Relaxed surfaces of Li2ZrI6 (R-3)

Miller indices refer to the conventional cell with roughly a = 7.3 Å, c = 20.0 Å. A slab's termination, or an adsorbate's site, needn't be the most stable one. Unless it was free, the lattice is the bulk crystal's, which may come from another functional.

A (0001) slab (12 I, 4 Li and 2 Zr atoms), relaxed in r2SCAN+rVV10:
18
Lattice="7.2081 0 0 -3.604 6.2424 0 0 0 25.143" pbc="T T F"
I 4.88 0.002 7.476
I 1.166 2.016 7.476
I 4.767 4.225 7.476
Li 3.604 2.081 9.147
Zr 0 0 9.16
Li 0 4.162 9.154
I 2.329 0.005 10.835
I 6.039 2.015 10.835
I 2.444 4.223 10.835
I 1.169 2.147 14.308
I -2.329 4.157 14.308
I 1.16 6.181 14.308
Li 0 0 15.989
Li 3.604 2.081 15.996
Zr 0 4.162 15.983
I -1.166 2.146 17.667
I 2.328 4.16 17.667
I -1.163 6.179 17.667

A (10-17) slab (24 I, 8 Li and 4 Zr atoms), relaxed in r2SCAN+rVV10:
36
Lattice="7.2081 0 0 -3.604 16.0717 0 0 0 27.6552" pbc="T T F"
I 2.226 14.779 7.598
I 2.198 0.756 8.234
I 5.973 2.468 9.187
Li -0.059 14.63 9.219
Zr 3.554 15.956 9.819
I 2.407 4.551 10.112
I -2.347 13.504 10.41
Li 3.565 1.938 10.729
I -1.291 6.359 10.973
I 1.298 15.37 11.505
Li -0.031 3.73 11.566
I 2.438 8.21 11.833
I 1.159 1.095 12.163
Zr 3.584 5.657 12.494
I -1.15 10.199 12.785
I 4.749 3.121 13.156
Li 0.001 7.545 13.372
I 2.356 12.022 13.655
I 1.248 4.95 14
Li 3.603 9.427 14.283
I -1.145 13.851 14.499
I 4.754 6.773 14.87
Zr 0.02 11.315 15.161
I 2.445 15.877 15.492
I 1.166 8.762 15.822
Li 3.635 13.242 16.089
I 2.306 1.602 16.151
I -2.313 10.613 16.683
Li 0.039 15.034 16.926
I 5.951 3.468 17.246
I 1.197 12.421 17.543
Zr 0.05 1.016 17.836
Li 3.663 2.342 18.437
I -2.369 14.504 18.468
I 5.01 0.144 19.421
I 1.378 2.193 20.057

A (01-15) slab (24 I, 8 Li and 4 Zr atoms), relaxed in r2SCAN+rVV10:
36
Lattice="7.2081 0 0 3.604 12.4253 0 0 0 30.2577" pbc="T T F"
I 8.545 12.104 7.576
I 4.985 10.158 8.506
Li 0.031 0.053 9.14
I 8.424 8.606 9.685
Zr 7.232 11.25 9.951
I 2.312 1.327 10.199
I 4.772 6.659 10.88
Li 3.629 9.333 11.14
I 9.496 12.08 11.516
I 8.481 5 11.997
Li 7.218 7.682 12.199
I 6.039 10.373 12.448
I 4.765 3.3 13.12
Zr 3.605 5.915 13.409
I 9.646 8.516 13.711
I 1.158 1.466 14.345
Li 7.198 4.179 14.543
I 5.947 6.848 14.773
I 8.47 12.18 15.484
Li 3.614 2.424 15.714
I 2.446 5.137 15.913
I 4.771 10.512 16.547
Zr 7.207 0.687 16.849
I 6.047 3.303 17.137
I 8.377 8.655 17.81
Li 7.198 11.346 18.059
I 2.331 1.603 18.26
I 4.92 6.948 18.742
Li 3.579 9.695 19.118
I 9.644 12.369 19.377
I 8.5 5.276 20.059
Zr 7.184 7.778 20.307
I 5.992 10.422 20.573
Li 3.573 6.55 21.118
I 9.431 8.87 21.751
I 5.871 6.924 22.681

A (10-14) slab (18 I, 6 Li and 3 Zr atoms), relaxed in r2SCAN+rVV10:
27
Lattice="7.2081 0 0 0 10.7434 0 0 0 28.0381" pbc="T T F"
I 5.842 10.08 7.549
I 2.213 1.159 8.678
Li 3.557 9.526 9.082
I 5.991 2.582 10.031
I 1.267 8.142 9.954
Zr 7.172 10.666 9.993
Li 3.587 1.667 11.399
I 2.431 4.353 11.437
I 4.915 9.672 11.478
I 1.17 0.503 12.568
Li 7.191 3.195 12.662
I 5.943 5.884 12.729
I 4.759 2.208 14.039
Zr 3.604 4.836 14.019
I 2.449 7.464 13.999
I 1.265 3.788 15.309
Li 0.017 6.477 15.376
I 6.038 9.169 15.47
I 2.293 0 16.561
I 4.777 5.32 16.601
Li 3.621 8.005 16.64
I 1.217 7.09 18.007
Zr 0.037 9.75 18.045
I 5.941 1.53 18.084
Li 3.651 0.147 18.956
I 4.995 8.514 19.36
I 1.366 10.335 20.489

A (0001) slab (18 I, 6 Li and 3 Zr atoms), relaxed in r2SCAN+rVV10 with the first 9 atoms held:
27
Lattice="7.2081 0 0 -3.604 6.2424 0 0 0 31.9361" pbc="T T F"
I 1.175 2.146 14.293
I -2.333 4.152 14.293
I 1.158 6.187 14.293
Li 0 0 15.957
Li 3.604 2.081 15.979
Zr 0 4.162 15.968
I -1.158 2.136 17.643
I 2.333 4.171 17.643
I -1.175 6.177 17.643
I 4.88 0.002 7.476
I 1.166 2.016 7.476
I 4.767 4.225 7.476
Li 3.604 2.081 9.147
Zr 0 0 9.16
Li 0 4.162 9.154
I 2.329 0.005 10.835
I 6.039 2.015 10.835
I 2.444 4.223 10.835
I 4.773 0.066 21.101
I 1.275 2.076 21.101
I 4.764 4.1 21.101
Li 0 0 22.789
Zr 3.604 2.081 22.776
Li 0 4.162 22.782
I 2.438 0.065 24.46
I 5.932 2.079 24.46
I 2.441 4.098 24.46
